Relaxed point defects in Sr3Hg12TeS14 (C2)

Each is one defect in a periodic cell, named by the atoms that it adds and removes. Nearby atoms may have rearranged, and its site needn't be the most stable one. Unless it was free, the lattice is the bulk crystal's, which may come from another functional.

One S vacancy (Hg36S41Sr9Te3, charge +2), loosely relaxed in r2SCAN+rVV10:
89
Lattice="-11.0117 -6.4546 -0.0004 -11.0117 6.4546 -0.0004 0.7227 0 -16.2407" pbc="T T T"
S -13.927 -4.262 -16.206
Te -14.05 0.064 -16.183
Te -6.59 0.094 -16.202
S -10.3 2.1 -16.199
S -6.608 4.247 -16.207
S -13.851 4.319 -16.16
Te -10.158 -6.273 -16.071
S -6.645 -4.285 -16.066
Hg -8.586 -2.998 -15.206
Hg -12.809 2.731 -14.685
Hg -9.09 4.586 -14.73
Hg -5.317 -1.6 -14.586
Hg -9.272 0.592 -14.609
Hg -5.486 2.807 -14.616
Hg -12.855 -1.686 -14.538
Hg -16.577 0.649 -14.502
Hg -1.748 0.873 -14.532
S -8.534 -1.233 -13.16
S -12.077 -3.344 -12.953
S -15.877 -1.126 -13.039
S -12.119 1.125 -13.025
S -4.742 1.129 -13.041
S -8.457 2.981 -13.048
S -15.723 3.144 -12.995
S -12.152 5.444 -13.028
Hg -10.28 -1.351 -11.509
Hg -17.626 -1.161 -11.471
Hg -10.292 2.87 -11.498
Hg -13.868 -3.339 -11.369
Hg -2.925 -1.07 -11.415
Hg -13.893 1.046 -11.433
Hg -6.501 1.11 -11.431
Hg -6.41 -3.12 -11.333
Hg -10.542 6.197 -11.24
S -19.438 -0.824 -9.955
S -8.264 -3.092 -9.859
S -15.655 -3.141 -9.795
S -11.94 -0.995 -9.822
S -4.644 -1.037 -9.788
S -15.613 1.125 -9.793
S -8.279 1.155 -9.849
S -11.868 3.402 -9.759
S -11.97 -5.342 -9.68
Sr -10.682 -3.172 -8.187
Sr -10.688 1.141 -8.153
Sr -18.037 1.247 -8.167
Sr -7.065 3.307 -8.172
Sr -14.358 -1.016 -8.133
Sr -7.062 -0.969 -8.116
Sr -3.376 1.14 -8.103
Sr -14.349 3.273 -8.137
Sr -10.728 5.483 -7.898
S -16.844 -0.957 -6.601
S -13.087 -3.141 -6.488
S -5.762 -3.091 -6.514
S -9.455 -1.005 -6.492
S -2.153 -1.014 -6.454
S -13.095 1.146 -6.485
S -5.817 1.207 -6.503
S -9.386 -5.254 -6.45
S -9.41 3.272 -6.449
Hg -11.194 -1.014 -4.896
Hg -11.093 -5.262 -4.805
Hg -14.768 -3.283 -4.83
Hg -7.395 -3.319 -4.814
Hg -3.788 -1.111 -4.765
Hg -18.386 -1.038 -4.815
Hg -7.506 1.14 -4.85
Hg -11.106 3.232 -4.792
Hg -14.714 1.117 -4.739
S -12.814 -5.284 -3.171
S -9.12 -3.313 -3.167
S -12.874 -0.93 -3.224
S -9.174 1.155 -3.151
S -5.504 3.135 -3.229
S -20.016 -1.025 -3.1
S -5.418 -1.018 -3.06
S -16.471 1.296 -3.134
S -12.793 3.296 -3.13
Hg -8.386 -1.424 -1.873
Hg -12.127 -3.543 -1.677
Hg -15.822 -1.646 -1.673
Hg -8.352 2.858 -1.653
Hg -15.59 2.987 -1.662
Hg -11.979 0.63 -1.617
Hg -4.581 0.663 -1.551
Hg -19.353 0.762 -1.611
Hg -12.052 5.04 -1.648
S -11.261 -2.015 -0.062

One S vacancy (Hg36S41Sr9Te3), relaxed in r2SCAN+rVV10:
89
Lattice="-11.0117 -6.4546 -0.0004 -11.0117 6.4546 -0.0004 0.7227 0 -16.2407" pbc="T T T"
S -10.268 -2.245 -16.219
S -10.285 2.093 -16.216
S -6.684 4.27 -16.185
Te -10.15 6.294 -16.041
Hg -9.402 0.455 -14.724
Hg -2.019 0.672 -14.706
Hg -9.223 -3.694 -14.615
Hg -12.855 -1.652 -14.573
Hg -5.503 -1.691 -14.595
Hg -16.691 0.609 -14.629
Hg -5.623 2.843 -14.604
Hg -12.936 2.85 -14.623
Hg -9.431 4.525 -14.018
S -15.89 -1.052 -13.086
S -8.552 -1.056 -13.081
S -1.342 -0.984 -13.112
S -12.119 1.213 -13.062
S -4.817 1.19 -13.073
S -12.138 -3.312 -13.009
S -19.478 1.147 -13.006
S -15.815 3.129 -12.993
Hg -10.243 3.406 -11.728
Hg -6.549 1.126 -11.459
Hg -10.227 -5.322 -11.414
Hg -13.897 -3.265 -11.415
Hg -6.587 -3.285 -11.429
Hg -10.255 -1.086 -11.437
Hg -17.501 -0.994 -11.365
Hg -2.984 -1.042 -11.427
Hg -13.815 1.168 -11.395
S -11.922 -5.273 -9.757
S -8.252 -3.11 -9.751
S -11.924 -0.977 -9.764
S -19.225 -0.95 -9.756
S -15.569 1.154 -9.78
S -8.245 1.214 -9.825
S -11.863 3.331 -9.839
S -15.575 -3.109 -9.75
S -4.618 -0.936 -9.731
Sr -10.647 1.202 -8.185
Sr -14.286 3.335 -8.172
Sr -10.649 5.46 -8.165
Sr -10.651 -3.132 -8.105
Sr -14.309 -0.977 -8.104
Sr -7.008 -0.955 -8.118
Sr -17.976 1.192 -8.105
Sr -3.312 1.182 -8.096
Sr -6.98 3.326 -8.127
S -9.392 -5.305 -6.504
S -13.048 -3.119 -6.463
S -5.693 -3.093 -6.503
S -16.718 -0.966 -6.49
S -2.027 -0.974 -6.504
S -9.401 -0.938 -6.507
S -13.049 1.186 -6.498
S -5.734 1.176 -6.481
S -9.387 3.341 -6.505
Hg -11.05 -5.391 -4.805
Hg -14.722 -3.271 -4.797
Hg -7.365 -3.289 -4.833
Hg -18.391 -1.069 -4.818
Hg -11.049 -1.069 -4.818
Hg -3.696 -1.104 -4.832
Hg -14.728 1.123 -4.82
Hg -7.414 1.124 -4.804
Hg -11.045 3.178 -4.819
S -9.157 -3.326 -3.275
S -12.731 -1.069 -3.155
S -5.396 -1.053 -3.185
S -1.759 1.106 -3.163
S -16.485 1.186 -3.218
S -9.153 1.197 -3.185
S -12.808 3.16 -3.224
S -5.508 3.15 -3.248
S -9.072 5.401 -3.161
Hg -15.825 -1.654 -1.661
Hg -8.428 -1.683 -1.706
Hg -4.614 0.631 -1.657
Hg -15.731 2.86 -1.667
Hg -12.014 -3.706 -1.59
Hg -19.321 0.582 -1.574
Hg -11.985 0.648 -1.646
Hg -8.402 2.86 -1.614
Hg -12.05 4.77 -1.606
S -14.686 -4.278 -0.075
Te -7.331 0.037 -0.026
Te -14.69 0.069 -0.004
S -18.358 2.12 0
S -14.703 4.271 -0.014

One S vacancy (Hg36S41Sr9Te3, charge +1, atomic moments summing to 0.6 μB), loosely relaxed in r2SCAN+rVV10:
89
Lattice="-11.0117 -6.4546 -0.0004 -11.0117 6.4546 -0.0004 0.7227 0 -16.2407" pbc="T T T"
S -13.948 -4.307 -16.223
Te -14.065 0.065 -16.176
Te -6.6 0.091 -16.207
S -10.304 2.121 -16.209
S -13.902 4.286 -16.202
S -6.636 4.263 -16.204
Te -10.199 -6.271 -16.067
S -6.684 -4.313 -16.041
Hg -8.63 -3.036 -15.12
Hg -5.338 -1.601 -14.58
Hg -9.306 0.616 -14.601
Hg -1.979 0.672 -14.582
Hg -12.856 2.792 -14.627
Hg -5.532 2.844 -14.587
Hg -9.119 4.69 -14.62
Hg -12.888 -1.685 -14.532
Hg -16.658 0.614 -14.47
S -8.55 -1.219 -13.161
S -1.216 -1.052 -13.061
S -12.125 1.126 -13.05
S -12.064 -3.348 -13
S -15.888 -1.123 -13.018
S -4.774 1.145 -13.047
S -8.478 3.014 -13.024
S -15.762 3.126 -13.002
Hg -10.209 -5.825 -11.69
Hg -10.327 -1.377 -11.55
Hg -6.453 -3.184 -11.357
Hg -17.555 -1.154 -11.358
Hg -13.868 1.068 -11.428
Hg -6.485 1.13 -11.394
Hg -10.265 3.068 -11.45
Hg -13.772 -3.41 -11.313
Hg -2.858 -1.055 -11.341
S -11.979 -5.305 -9.785
S -15.599 -3.159 -9.775
S -8.26 -3.152 -9.841
S -19.3 -0.988 -9.787
S -11.919 -0.996 -9.805
S -4.623 -1.023 -9.757
S -15.586 1.136 -9.782
S -8.243 1.152 -9.8
S -11.939 3.326 -9.784
Sr -10.682 -3.189 -8.185
Sr -18.015 1.167 -8.15
Sr -10.663 1.151 -8.153
Sr -14.328 -1.01 -8.136
Sr -7.042 -0.999 -8.116
Sr -3.338 1.138 -8.101
Sr -14.344 3.287 -8.111
Sr -7.001 3.306 -8.11
Sr -10.702 5.485 -8.148
S -9.407 -5.301 -6.493
S -13.075 -3.14 -6.472
S -5.759 -3.124 -6.499
S -16.743 -0.961 -6.489
S -9.447 -1.014 -6.486
S -2.07 -1.006 -6.476
S -5.773 1.149 -6.469
S -13.078 1.156 -6.472
S -9.424 3.331 -6.494
Hg -11.175 -1.027 -4.871
Hg -11.105 -5.332 -4.84
Hg -14.775 -3.27 -4.828
Hg -7.405 -3.33 -4.807
Hg -18.39 -1.053 -4.793
Hg -3.744 -1.097 -4.808
Hg -14.739 1.094 -4.759
Hg -7.475 1.105 -4.82
Hg -11.105 3.265 -4.827
S -12.808 -5.311 -3.182
S -9.138 -3.328 -3.168
S -12.868 -0.944 -3.208
S -9.178 1.157 -3.158
S -16.505 1.251 -3.154
S -5.518 3.135 -3.229
S -20.056 -1.037 -3.11
S -5.409 -1.034 -3.124
S -12.783 3.291 -3.145
Hg -8.422 -1.461 -1.83
Hg -12.111 -3.568 -1.696
Hg -15.844 -1.653 -1.657
Hg -15.627 2.93 -1.679
Hg -12.009 0.64 -1.602
Hg -19.422 0.736 -1.582
Hg -4.613 0.652 -1.6
Hg -8.404 2.859 -1.626
Hg -12.042 5.005 -1.625
S -11.24 -2.035 -0.093

One S vacancy (Hg36S41Sr9Te3, charge -2), relaxed in r2SCAN+rVV10:
89
Lattice="-11.0117 -6.4546 -0.0004 -11.0117 6.4546 -0.0004 0.7227 0 -16.2407" pbc="T T T"
Te -10.221 -6.193 -16.22
S -2.964 2.117 -16.225
Te -13.98 0.012 -16.147
Hg -5.518 -1.624 -14.556
Hg -16.768 0.65 -14.636
Hg -1.969 0.655 -14.578
Hg -9.307 0.754 -14.621
Hg -5.592 2.814 -14.613
Hg -12.924 2.887 -14.581
Hg -12.846 -1.745 -14.501
Hg -9.2 4.944 -14.508
Hg -8.861 -3.725 -14.242
S -16.018 -1.024 -13.087
S -12.178 1.173 -13.056
S -4.802 1.167 -13.05
S -15.855 3.092 -13.052
S -12.303 5.321 -13.123
S -12.036 -3.385 -12.973
S -8.472 -0.812 -13.012
S -8.477 3.194 -13.009
Hg -9.458 -5.862 -12.152
Hg -10.236 -1.011 -11.457
Hg -10.264 3.197 -11.45
Hg -6.564 -3.255 -11.44
Hg -17.644 -1.097 -11.375
Hg -13.922 1.128 -11.444
Hg -6.567 1.087 -11.445
Hg -13.764 -3.409 -11.307
Hg -2.668 -0.798 -11.178
S -12.068 -5.352 -9.82
S -15.58 -3.106 -9.765
S -8.24 -3.136 -9.793
S -11.934 -0.952 -9.805
S -4.627 -0.982 -9.778
S -15.601 1.182 -9.765
S -11.941 3.306 -9.782
S -8.205 1.204 -9.71
S -19.16 -1.068 -9.563
Sr -10.734 -3.237 -8.297
Sr -10.699 5.515 -8.224
Sr -14.326 -0.968 -8.15
Sr -7 -0.989 -8.109
Sr -17.996 1.175 -8.088
Sr -10.631 1.17 -8.132
Sr -3.346 1.16 -8.096
Sr -14.35 3.345 -8.133
Sr -6.916 3.274 -8.023
S -9.447 -1.07 -6.565
S -13.052 1.211 -6.564
S -9.443 -5.282 -6.544
S -13.074 -3.102 -6.505
S -5.725 -3.104 -6.483
S -16.684 -0.952 -6.455
S -2.053 -0.983 -6.496
S -9.416 3.368 -6.519
S -5.743 1.099 -6.395
Hg -11.138 -1.061 -4.913
Hg -11.1 -5.307 -4.843
Hg -14.716 -3.267 -4.791
Hg -7.344 -3.285 -4.759
Hg -3.651 -1.167 -4.751
Hg -18.374 -1.111 -4.809
Hg -14.614 1.044 -4.754
Hg -11.058 3.227 -4.813
Hg -7.426 1.045 -4.724
S -9.171 -3.376 -3.257
S -12.909 -0.912 -3.349
S -12.848 -5.259 -3.221
S -16.439 1.165 -3.22
S -9.225 1.151 -3.183
S -5.506 3.144 -3.233
S -12.817 3.249 -3.217
S -9.084 5.383 -3.187
S -5.401 -1.075 -3.146
Hg -12.133 -3.528 -1.709
Hg -19.277 0.633 -1.696
Hg -15.828 -1.673 -1.621
Hg -4.625 0.567 -1.564
Hg -15.721 2.825 -1.626
Hg -8.479 2.82 -1.612
Hg -12.058 4.86 -1.579
Hg -8.738 -1.794 -1.457
Hg -11.979 0.4 -1.481
S -11.146 -1.972 -0.215
S -18.206 2.118 -0.148
Te -7.37 0.022 -0.049
S -11.062 2.147 -0.034
S -7.378 4.236 -0.003
S -14.661 4.274 -0.024

One S vacancy (Hg36S41Sr9Te3, charge -1, atomic moments summing to 0.7 μB), relaxed in r2SCAN+rVV10:
89
Lattice="-11.0117 -6.4546 -0.0004 -11.0117 6.4546 -0.0004 0.7227 0 -16.2407" pbc="T T T"
S -10.291 -2.22 -16.217
S -13.969 4.275 -16.233
Te -10.176 6.375 -16.062
Hg -9.391 0.561 -14.698
Hg -9.208 -3.607 -14.588
Hg -5.49 -1.679 -14.594
Hg -12.855 -1.624 -14.557
Hg -16.689 0.633 -14.641
Hg -1.999 0.604 -14.64
Hg -12.891 2.878 -14.589
Hg -5.65 2.876 -14.618
Hg -8.987 4.289 -14.125
S -15.933 -1.072 -13.115
S -8.546 -0.968 -13.064
S -1.223 -1.041 -13.081
S -12.156 1.151 -13.081
S -4.868 1.219 -13.079
S -8.444 -5.242 -13.014
S -12.143 -3.299 -13.002
S -15.805 3.128 -13.001
Hg -9.959 3.171 -11.7
Hg -10.238 -5.347 -11.463
Hg -6.592 1.141 -11.461
Hg -13.913 -3.255 -11.422
Hg -6.577 -3.286 -11.433
Hg -2.861 -1.133 -11.371
Hg -17.576 -1.036 -11.427
Hg -10.261 -1.047 -11.434
Hg -13.777 1.24 -11.333
S -11.922 -5.259 -9.786
S -15.593 -3.092 -9.758
S -8.242 -3.088 -9.752
S -11.935 -0.982 -9.765
S -4.606 -0.932 -9.769
S -15.589 1.166 -9.776
S -12.002 3.334 -9.813
S -19.226 -0.936 -9.749
S -8.219 1.192 -9.748
Sr -10.698 1.237 -8.209
Sr -10.696 5.431 -8.227
Sr -10.643 -3.132 -8.124
Sr -14.327 -0.96 -8.112
Sr -6.985 -0.962 -8.107
Sr -17.985 1.203 -8.104
Sr -3.322 1.187 -8.134
Sr -14.338 3.341 -8.128
Sr -6.984 3.344 -8.11
S -9.42 -5.329 -6.529
S -13.051 -3.111 -6.512
S -5.732 -3.091 -6.469
S -16.723 -0.953 -6.486
S -9.42 -0.92 -6.533
S -2.053 -0.949 -6.509
S -13.075 1.189 -6.482
S -5.727 1.187 -6.485
S -9.412 3.351 -6.523
Hg -11.082 -5.387 -4.833
Hg -14.663 -3.31 -4.778
Hg -7.399 -3.3 -4.8
Hg -18.381 -1.066 -4.802
Hg -11.075 -1.066 -4.846
Hg -3.691 -1.086 -4.805
Hg -14.715 1.085 -4.762
Hg -7.414 1.111 -4.816
Hg -11.073 3.204 -4.836
S -9.209 -3.332 -3.264
S -5.473 3.122 -3.253
S -12.758 -1.061 -3.182
S -5.407 -1.049 -3.17
S -1.824 1.145 -3.228
S -16.502 1.186 -3.191
S -9.169 1.177 -3.214
S -12.82 3.197 -3.224
S -9.083 5.406 -3.173
Hg -8.5 -1.688 -1.678
Hg -8.406 2.859 -1.674
Hg -15.825 -1.68 -1.643
Hg -11.994 0.635 -1.65
Hg -4.628 0.619 -1.615
Hg -15.744 2.861 -1.634
Hg -12.054 4.845 -1.633
Hg -11.995 -3.862 -1.473
Hg -19.438 0.603 -1.52
S -7.31 4.277 -0.075
S -7.339 -4.303 -0.008
Te -7.354 0.036 -0.024
Te -14.691 0.074 -0.01
S -11.011 2.13 -0.015
S -3.664 2.121 -0.006

One S vacancy (Hg36S41Sr9Te3), relaxed in HSE06:
89
Lattice="-11.0117 -6.4546 -0.0004 -11.0117 6.4546 -0.0004 0.7227 0 -16.2407" pbc="T T T"
S -10.272 -2.281 -16.221
S -17.637 2.095 -16.238
S -10.283 2.074 -16.213
S -6.694 4.249 -16.19
Te -10.163 6.264 -16.005
Hg -9.401 0.446 -14.733
Hg -2.021 0.661 -14.695
Hg -9.241 -3.708 -14.614
Hg -12.866 -1.662 -14.578
Hg -5.511 -1.701 -14.601
Hg -16.691 0.603 -14.632
Hg -12.954 2.84 -14.62
Hg -5.632 2.839 -14.618
Hg -9.446 4.514 -14.008
S -15.928 -1.054 -13.086
S -8.582 -1.044 -13.075
S -1.361 -0.989 -13.115
S -12.149 1.22 -13.06
S -4.871 1.208 -13.067
S -8.497 -5.298 -12.999
S -12.171 -3.302 -13.002
S -15.852 3.135 -12.989
Hg -10.251 3.41 -11.728
Hg -10.244 -5.31 -11.41
Hg -13.912 -3.258 -11.406
Hg -6.605 -3.278 -11.42
Hg -10.266 -1.071 -11.426
Hg -17.512 -0.984 -11.357
Hg -2.994 -1.021 -11.435
Hg -6.568 1.133 -11.439
Hg -13.831 1.18 -11.396
S -15.549 1.163 -9.765
S -8.24 1.227 -9.801
S -11.846 3.336 -9.839
S -11.908 -5.268 -9.741
S -15.566 -3.105 -9.733
S -8.243 -3.105 -9.735
S -11.911 -0.972 -9.747
S -19.213 -0.947 -9.743
S -4.592 -0.94 -9.718
Sr -10.657 1.211 -8.187
Sr -14.276 3.339 -8.178
Sr -10.653 5.455 -8.17
Sr -10.652 -3.128 -8.106
Sr -14.311 -0.973 -8.107
Sr -7.003 -0.951 -8.129
Sr -17.975 1.195 -8.111
Sr -3.313 1.182 -8.103
Sr -6.98 3.335 -8.125
S -9.407 -5.303 -6.517
S -13.062 -3.118 -6.483
S -5.706 -3.084 -6.528
S -16.732 -0.959 -6.509
S -2.043 -0.968 -6.521
S -9.413 -0.931 -6.527
S -13.064 1.193 -6.516
S -5.749 1.182 -6.5
S -9.398 3.341 -6.52
Hg -11.035 -5.377 -4.806
Hg -14.707 -3.257 -4.804
Hg -7.346 -3.278 -4.842
Hg -18.376 -1.061 -4.827
Hg -11.038 -1.061 -4.828
Hg -3.684 -1.092 -4.84
Hg -14.714 1.14 -4.828
Hg -7.399 1.142 -4.81
Hg -11.029 3.184 -4.824
S -9.119 -3.321 -3.28
S -5.473 3.154 -3.25
S -12.74 -5.346 -3.168
S -20.045 -1.051 -3.165
S -12.695 -1.06 -3.157
S -5.361 -1.05 -3.185
S -16.449 1.193 -3.22
S -9.119 1.202 -3.189
S -12.769 3.159 -3.222
Hg -15.808 -1.671 -1.653
Hg -8.421 -1.694 -1.698
Hg -4.614 0.624 -1.652
Hg -15.711 2.85 -1.666
Hg -11.996 -3.722 -1.595
Hg -19.331 0.574 -1.562
Hg -11.98 0.635 -1.629
Hg -8.39 2.847 -1.616
Hg -12.035 4.759 -1.6
S -3.661 2.14 -0.074
Te -7.334 0.018 -0.025
Te -14.692 0.05 -0.003
S -14.701 4.246 -0.012

One S vacancy (Hg36S41Sr9Te3, charge -1, atomic moments summing to 0.7 μB), relaxed in HSE06:
89
Lattice="-11.0117 -6.4546 -0.0004 -11.0117 6.4546 -0.0004 0.7227 0 -16.2407" pbc="T T T"
S -10.293 -2.266 -16.23
S -13.973 4.251 -16.232
Te -10.177 6.348 -16.049
Hg -9.409 0.526 -14.719
Hg -9.228 -3.628 -14.591
Hg -5.505 -1.693 -14.602
Hg -12.865 -1.633 -14.562
Hg -16.692 0.627 -14.645
Hg -1.989 0.592 -14.644
Hg -12.91 2.869 -14.588
Hg -5.653 2.866 -14.631
Hg -9.023 4.312 -14.125
S -15.976 -1.072 -13.119
S -8.578 -0.964 -13.059
S -1.244 -1.046 -13.078
S -12.19 1.161 -13.077
S -4.908 1.228 -13.075
S -8.471 -5.224 -12.997
S -12.181 -3.289 -12.995
S -15.843 3.137 -12.995
Hg -10.005 3.184 -11.692
Hg -10.256 -5.329 -11.453
Hg -6.593 -3.279 -11.417
Hg -13.931 -3.245 -11.408
Hg -2.863 -1.125 -11.362
Hg -17.581 -1.009 -11.408
Hg -10.274 -1.028 -11.423
Hg -6.597 1.136 -11.436
Hg -13.786 1.261 -11.326
S -11.912 -5.258 -9.768
S -15.569 1.179 -9.757
S -11.996 3.336 -9.807
S -15.584 -3.09 -9.736
S -8.232 -3.086 -9.731
S -11.924 -0.976 -9.748
S -19.222 -0.937 -9.734
S -4.584 -0.941 -9.747
S -8.214 1.199 -9.732
Sr -10.708 1.247 -8.213
Sr -10.708 5.421 -8.227
Sr -10.645 -3.128 -8.124
Sr -14.328 -0.957 -8.111
Sr -6.985 -0.96 -8.11
Sr -17.988 1.2 -8.111
Sr -3.322 1.185 -8.133
Sr -14.317 3.344 -8.132
Sr -6.987 3.347 -8.108
S -9.436 -0.911 -6.553
S -9.434 -5.329 -6.549
S -13.062 -3.107 -6.529
S -5.74 -3.095 -6.489
S -16.74 -0.945 -6.502
S -2.067 -0.942 -6.516
S -13.088 1.189 -6.494
S -5.74 1.189 -6.5
S -9.423 3.352 -6.541
Hg -11.062 -1.048 -4.854
Hg -11.065 -5.372 -4.84
Hg -14.643 -3.301 -4.788
Hg -7.379 -3.29 -4.807
Hg -3.679 -1.07 -4.808
Hg -18.372 -1.049 -4.809
Hg -14.702 1.108 -4.774
Hg -7.4 1.128 -4.823
Hg -11.055 3.214 -4.844
S -9.169 -3.327 -3.265
S -5.433 3.128 -3.259
S -12.801 -5.299 -3.236
S -20.064 -1.046 -3.174
S -12.721 -1.04 -3.186
S -5.372 -1.048 -3.168
S -16.465 1.196 -3.197
S -9.136 1.184 -3.22
S -12.779 3.203 -3.227
Hg -8.48 -1.699 -1.673
Hg -8.383 2.85 -1.683
Hg -15.812 -1.693 -1.644
Hg -11.991 0.631 -1.638
Hg -4.621 0.611 -1.616
Hg -15.724 2.848 -1.633
Hg -12.038 4.837 -1.631
Hg -11.982 -3.887 -1.477
Hg -19.453 0.586 -1.508
S -7.304 4.254 -0.085
Te -7.35 0.019 -0.026
Te -14.692 0.05 -0.018
S -18.355 2.121 -0.012
S -11.008 2.107 -0.014
S -3.655 2.089 -0.008

One S vacancy (Hg36S41Sr9Te3, charge -2), relaxed in HSE06:
89
Lattice="-11.0117 -6.4546 -0.0004 -11.0117 6.4546 -0.0004 0.7227 0 -16.2407" pbc="T T T"
S -2.951 2.041 -16.212
Te -21.244 0.004 -16.142
Hg -9.236 -3.463 -14.574
Hg -12.911 -1.654 -14.589
Hg -5.539 -1.657 -14.59
Hg -2.041 0.536 -14.588
Hg -16.675 0.651 -14.649
Hg -9.422 0.656 -14.626
Hg -12.939 2.878 -14.572
Hg -5.718 2.944 -14.632
Hg -8.649 4.623 -13.926
S -12.395 1.028 -13.164
S -15.948 -1.047 -13.125
S -8.578 -0.953 -13.066
S -4.977 1.28 -13.091
S -12.219 5.345 -13.079
S -8.456 -5.069 -13.007
S -12.215 -3.312 -13.025
S -15.839 3.173 -13.001
Hg -9.781 2.577 -11.98
Hg -10.235 -5.26 -11.469
Hg -17.643 -1.047 -11.486
Hg -6.557 -3.251 -11.383
Hg -13.954 -3.24 -11.431
Hg -10.269 -0.967 -11.426
Hg -6.605 1.141 -11.39
Hg -2.765 -1.223 -11.29
Hg -13.714 1.382 -11.212
S -11.905 -5.252 -9.798
S -11.925 -0.972 -9.76
S -12.109 3.298 -9.804
S -15.584 -3.079 -9.739
S -8.204 -3.085 -9.697
S -19.22 -0.978 -9.748
S -4.559 -0.941 -9.747
S -15.596 1.209 -9.733
S -8.1 1.086 -9.573
Sr -10.696 1.258 -8.256
Sr -10.73 5.39 -8.303
Sr -10.632 -3.122 -8.13
Sr -14.338 -0.929 -8.124
Sr -18.001 1.165 -8.117
Sr -3.308 1.197 -8.15
Sr -14.348 3.332 -8.075
Sr -6.972 3.332 -8.087
Sr -6.917 -1.03 -8.016
S -9.461 -5.359 -6.582
S -13.054 -3.074 -6.571
S -9.438 -0.898 -6.562
S -9.441 3.364 -6.57
S -16.735 -0.956 -6.495
S -2.062 -0.932 -6.525
S -13.065 1.178 -6.482
S -5.691 1.179 -6.468
S -5.738 -3.186 -6.424
Hg -11.086 -5.373 -4.868
Hg -11.056 -1.007 -4.853
Hg -11.061 3.227 -4.862
Hg -14.578 -3.376 -4.784
Hg -3.647 -1.061 -4.784
Hg -18.371 -1.045 -4.809
Hg -7.376 1.115 -4.816
Hg -7.381 -3.334 -4.749
Hg -14.659 1.069 -4.734
S -12.866 -5.253 -3.315
S -9.207 -3.34 -3.255
S -5.409 3.086 -3.29
S -5.378 -1.06 -3.176
S -20.082 -1.029 -3.198
S -12.727 -0.959 -3.197
S -16.459 1.173 -3.191
S -9.144 1.191 -3.247
S -12.789 3.221 -3.248
Hg -15.788 -1.719 -1.699
Hg -8.376 2.856 -1.721
Hg -8.56 -1.716 -1.632
Hg -11.964 0.641 -1.591
Hg -4.648 0.585 -1.596
Hg -15.744 2.831 -1.618
Hg -12.06 4.842 -1.637
Hg -19.485 0.585 -1.493
Hg -11.988 -4.08 -1.346
S -18.249 -2.175 -0.198
Te -14.698 0.03 -0.064
S -11.058 -2.225 -0.043
Te -7.392 0.03 -0.031
S -18.345 2.132 -0.028
S -11.011 2.168 -0.002
S -14.697 4.257 -0.007
